Relaxed surfaces of Zn2SiO4 (I-42d)

Miller indices refer to the conventional cell with roughly a = 7.0 Å, c = 6.5 Å. A slab's termination, or an adsorbate's site, needn't be the most stable one. Unless it was free, the lattice is the bulk crystal's, which may come from another functional.

A (001) slab (32 O, 8 Si and 16 Zn atoms), relaxed in r2SCAN:
56
Lattice="7.0126 0 0 0 7.0126 0 0 0 27.0431" pbc="T T F"
O 2.026 6.891 6.929
O 4.979 7.008 6.929
Zn 7.008 6.949 7.097
Si 3.503 6.949 7.62
O 3.522 1.313 8.64
O 3.484 5.573 8.64
O 6.94 1.242 8.729
O 0.067 5.644 8.729
Zn 5.22 2.023 8.968
Zn 1.786 4.862 8.965
Si 7.01 6.95 9.711
Zn 2.358 1.686 10.136
Zn 4.65 5.2 10.134
O 1.356 3.381 10.164
O 5.652 3.506 10.166
O 1.385 0.026 10.565
O 5.623 6.86 10.565
Si 7.011 3.443 11.09
O 3.581 2.076 11.695
O 3.43 4.811 11.695
Zn 5.219 1.061 12.032
O 6.917 2.088 12.011
O 0.094 4.798 12.012
Zn 1.792 5.825 12.032
Si 3.506 3.443 12.586
O 2.161 0.018 13.522
Zn 1.12 1.69 13.521
O 2.161 3.362 13.522
O 4.851 3.525 13.522
Zn 5.893 5.196 13.523
O 4.852 6.868 13.521
Si 3.507 6.95 14.457
O 6.918 1.292 15.031
Zn 5.221 2.319 15.011
Zn 1.793 4.568 15.011
O 0.096 5.594 15.032
O 3.583 1.304 15.348
O 3.432 5.582 15.348
Si 0.002 6.95 15.954
O 1.39 3.353 16.478
O 5.627 3.532 16.479
Zn 2.362 1.694 16.909
Zn 4.655 5.192 16.907
O 5.657 6.887 16.879
O 1.36 7.012 16.878
Si 0.002 3.443 17.332
Zn 5.226 1.356 18.078
Zn 1.793 5.53 18.075
O 6.946 2.138 18.314
O 0.073 4.749 18.314
O 3.529 2.066 18.404
O 3.49 4.819 18.403
Si 3.51 3.443 19.423
Zn 0.005 3.443 19.946
O 4.987 3.385 20.114
O 2.034 3.502 20.114

A (112) slab (32 O, 8 Si and 16 Zn atoms), relaxed in r2SCAN with the first 22 atoms held:
56
Lattice="5.9128 0 0 0 9.9174 0 0 0 25.5701" pbc="T T F"
O 4.024 3.927 10.632
O 1.068 8.47 10.632
Si 5.263 4.959 10.919
Si 2.306 7.438 10.919
O 0.714 4.077 11.125
O 3.67 8.32 11.125
O 4.896 5.841 12.249
O 1.94 6.556 12.249
O 1.345 1.032 12.372
O 4.302 1.448 12.372
Zn 1.056 2.945 12.691
Zn 4.012 9.452 12.691
Zn 3.232 5.424 13.198
Zn 0.275 6.973 13.198
O 2.822 3.511 13.333
O 5.778 8.886 13.333
Si 1.104 0 13.62
Si 4.06 2.479 13.62
O 5.424 3.361 13.826
O 2.468 9.035 13.826
O 0.737 0.882 14.95
O 3.694 1.597 14.95
O 1.039 1.717 6.936
O 4.028 1.278 7.132
Zn 0.621 9.887 7.528
Zn 3.704 3.018 7.647
O 5.463 3.851 7.905
O 2.307 9.106 7.861
Si 0.698 2.687 8.128
Si 3.585 0.113 8.153
O 2.022 3.761 8.349
O 4.963 9.093 8.331
Zn 0.819 5.453 8.452
O 0.377 1.812 9.515
O 3.273 0.906 9.613
O 2.356 6.378 9.648
O 5.444 6.044 9.711
Zn 5.195 7.992 9.909
Zn 2.34 4.546 10.255
Zn 1.582 0.459 10.453
Zn 4.597 1.988 10.5
O 2.773 5.961 15.03
O 5.801 6.444 15.104
Zn 5.537 4.54 15.48
Zn 2.674 7.875 15.474
Zn 4.942 0.241 15.562
Zn 1.978 2.192 15.572
O 1.368 3.86 16.076
O 4.42 8.486 16.161
Si 2.618 4.911 16.302
O 3.981 4.062 16.442
Si 5.781 7.512 16.381
O 1.128 8.482 16.352
O 2.323 5.742 17.671
O 5.606 6.768 17.812
Zn 3.974 6.208 18.1
